Relaxed crystal structures

Cs2TlInI6 (Fm-3m), relaxed in r2SCAN+rVV10:
{"group": "Fm-3m", "cell": {"a": 12.289}, "sites": [["Cs", "8c", 0.25, 0.25, 0.25], ["Tl", "4a", 0, 0, 0], ["In", "4b", 0.5, 0.5, 0.5], ["I", "24e", 0.2633, 0, 0]]}

Cs4InI5 (R-3m), relaxed in r2SCAN+rVV10:
{"group": "R-3m", "cell": {"a": 6.317, "c": 38.676}, "sites": [["In", "3a", 0, 0, 0], ["Cs", "6c", 0, 0, 0.2008], ["Cs", "6c", 0, 0, 0.3983], ["I", "6c", 0, 0, 0.0968], ["I", "6c", 0, 0, 0.302], ["I", "3b", 0, 0, 0.5]]}

TlIn2I3 (P21/m), relaxed in r2SCAN+rVV10:
{"group": "P2_1/m", "cell": {"a": 6.818, "b": 4.804, "c": 13.616, "beta": 96.95}, "sites": [["Tl", "2e", 0.0837, 0.25, 0.2012], ["In", "2e", 0.29, 0.25, 0.8678], ["In", "2e", 0.3332, 0.25, 0.5341], ["I", "2e", 0.5718, 0.25, 0.2848], ["I", "2e", 0.7365, 0.25, 0.9539], ["I", "2e", 0.9092, 0.25, 0.6153]]}

TlIn2I3 (Cmcm), relaxed in r2SCAN+rVV10:
{"group": "Cmcm", "cell": {"a": 14.334, "b": 12.757, "c": 4.834}, "sites": [["Tl", "4c", 0, 0.3968, 0.25], ["In", "8g", 0.3339, 0.4, 0.25], ["I", "4c", 0, 0.1411, 0.25], ["I", "8g", 0.3326, 0.1471, 0.25]]}
